Relaxed surfaces of TaNiB (Cmcm)

Miller indices refer to the conventional cell with roughly a = 3.2 Å, b = 13.0 Å, c = 3.1 Å. A slab's termination, or an adsorbate's site, needn't be the most stable one. Unless it was free, the lattice is the bulk crystal's, which may come from another functional.

A (010) slab (4 B, 4 Ni and 4 Ta atoms), relaxed in r2SCAN:
12
Lattice="3.0527 0 0 0 3.266 0 0 0 26.9018" pbc="T T F"
Ni 0.763 0 7.487
Ta 2.289 1.633 8.836
B 0.763 0 9.696
B 2.289 0 10.613
Ta 0.763 1.633 11.45
Ni 2.289 0 12.846
Ni 0.763 1.633 14.056
Ta 2.289 0 15.452
B 0.763 1.633 16.288
B 2.289 1.633 17.206
Ta 0.763 0 18.066
Ni 2.289 1.633 19.415

A (111) slab (10 B, 10 Ni and 10 Ta atoms), relaxed in r2SCAN:
30
Lattice="4.4705 0 0 -1.193 6.6996 0 0 0 24.6401" pbc="T T F"
B 4.048 0.421 7.516
Ta 1.732 1.227 7.669
Ni 3.978 2.524 7.924
Ni 1.73 3.778 8.151
Ta -0.512 5.169 8.243
B 1.723 5.99 8.254
B 1.891 0.002 9.638
Ta 4.114 0.831 9.826
Ni 1.877 2.182 10.002
Ni -0.365 3.405 10.224
Ta 1.879 4.786 10.432
B -0.366 5.595 10.561
B 3.064 6.326 11.855
Ta 2.011 0.449 11.999
Ni -0.222 1.825 12.239
Ni 2.018 3.019 12.401
Ta -0.215 4.395 12.641
B 2.009 5.217 12.785
B 0.969 5.948 14.079
Ta 4.387 0.058 14.208
Ni 2.161 1.438 14.417
Ni -0.081 2.662 14.638
Ta 2.152 4.012 14.814
B -0.094 4.842 15.003
B 3.35 5.553 16.386
Ta 1.116 6.374 16.397
Ni 0.066 1.065 16.489
Ni 2.289 2.32 16.717
Ta 0.065 3.617 16.971
B 2.218 4.422 17.124

A (131) slab (12 B, 12 Ni and 12 Ta atoms), relaxed in r2SCAN:
36
Lattice="4.4705 0 0 0.8914 7.4048 0 0 0 26.2909" pbc="T T F"
Ni 2.035 1.171 7.713
B 3.158 4.542 7.948
Ta 4.264 2.511 8.156
B 2.018 3.276 8.288
Ta 0.841 5.294 8.307
Ni 3.085 6.447 8.888
Ni 4.406 0.223 9.385
B 0.998 3.555 9.878
Ta 2.181 1.477 10.069
Ta 3.219 4.283 10.292
B 4.407 2.225 10.445
Ni 0.975 5.552 10.806
Ni 3.201 6.606 11.438
B 3.365 2.533 11.886
Ta 0.085 0.459 12.041
Ta 1.125 3.284 12.247
B 2.317 1.197 12.443
Ni 3.355 4.508 12.925
Ni 1.129 5.616 13.366
B 1.276 1.522 13.848
Ta 3.359 6.84 14.044
Ta 3.508 2.261 14.25
B 0.228 0.186 14.405
Ni 1.283 3.518 14.853
Ni 3.509 4.572 15.485
B 3.656 0.495 15.846
Ta 1.265 5.842 15.999
Ta 1.412 1.243 16.222
B 3.486 6.57 16.413
Ni 3.658 2.497 16.906
Ni 1.399 3.678 17.403
Ta 3.642 4.83 17.984
B 2.466 6.848 18.003
Ta 3.799 0.208 18.135
B 1.326 5.582 18.343
Ni 1.558 1.548 18.578

A (150) slab (10 B, 10 Ni and 10 Ta atoms), relaxed in r2SCAN:
30
Lattice="3.0527 0 0 0 10.5028 0 0 0 23.8444" pbc="T T F"
B 2.289 2.606 7.45
B 0.763 1.961 7.744
Ni 2.289 6.584 7.818
Ta 2.289 0.181 7.941
Ta 0.763 4.333 7.855
Ni 0.763 8.6 7.905
B 2.289 5.032 9.505
Ta 2.289 2.64 9.837
Ni 2.289 8.987 9.836
Ni 0.763 0.523 9.946
Ta 0.763 6.831 9.864
B 0.763 4.419 10.197
B 2.289 7.564 11.556
Ni 2.289 1.008 11.914
Ni 0.763 3.03 11.931
Ta 2.289 5.178 11.878
Ta 0.763 9.363 11.967
B 0.763 6.978 12.288
B 2.289 10.123 13.647
Ni 2.289 3.515 13.898
Ta 0.763 1.399 14.007
Ni 0.763 5.554 14.009
Ta 2.289 7.711 13.98
B 0.763 9.509 14.339
Ta 0.763 3.858 15.904
Ni 2.289 5.942 15.939
Ni 0.763 7.958 16.026
Ta 2.289 10.209 15.989
B 2.289 2.078 16.1
B 0.763 1.433 16.394

A (170) slab (14 B, 14 Ni and 14 Ta atoms), relaxed in r2SCAN:
42
Lattice="3.0527 0 0 0 13.2027 0 0 0 26.1085" pbc="T T F"
Ni 2.289 8.043 7.468
B 2.289 4.115 7.763
Ta 0.763 5.89 7.889
B 0.763 3.523 8.153
Ta 2.289 1.784 8.6
Ni 0.763 12.904 8.877
Ni 2.289 10.834 9.08
B 2.289 6.826 9.42
Ta 0.763 8.666 9.442
Ta 2.289 4.527 10.11
B 0.763 6.341 10.185
Ni 0.763 2.434 10.517
Ni 2.289 0.413 10.722
B 2.289 9.654 10.997
Ta 0.763 11.491 11.082
Ta 2.289 7.36 11.717
B 0.763 9.192 11.799
Ni 0.763 5.252 12.126
Ni 2.289 3.234 12.382
B 2.289 12.476 12.646
Ta 0.763 1.116 12.769
Ta 2.289 10.177 13.34
B 0.763 12.019 13.462
Ni 0.763 8.058 13.727
Ni 2.289 6.04 13.982
B 2.289 2.1 14.309
Ta 0.763 3.932 14.392
Ta 2.289 13.005 15.026
B 0.763 1.639 15.112
Ni 0.763 10.879 15.386
Ni 2.289 8.858 15.592
B 2.289 4.951 15.924
Ta 0.763 6.766 15.999
Ta 2.289 2.627 16.667
B 0.763 4.467 16.689
Ni 0.763 0.458 17.028
Ni 2.289 11.591 17.232
Ta 0.763 9.508 17.509
B 2.289 7.77 17.956
Ta 2.289 5.402 18.22
B 0.763 7.177 18.345
Ni 0.763 3.249 18.641
